Relaxed crystal structures

YNbO4 (C2/c), relaxed in PBEsol:
{"group": "I2/a", "cell": {"a": 5.274, "b": 10.908, "c": 5.057, "beta": 94.74}, "sites": [["Y", "4e", 0.25, 0.1207, 0], ["Nb", "4e", 0.25, 0.6448, 0], ["O", "8f", 0.409, 0.5392, 0.2487], ["O", "8f", 0.0039, 0.7186, 0.2117]]}

YNbO4 (P2/c), relaxed in PBEsol:
{"group": "P2/a", "cell": {"a": 5.283, "b": 5.396, "c": 5.09, "beta": 96.09}, "sites": [["Y", "2e", 0.25, 0.7596, 0], ["Nb", "2f", 0.25, 0.2983, 0.5], ["O", "4g", 0.4819, 0.4417, 0.2635], ["O", "4g", 0.0966, 0.0778, 0.2518]]}
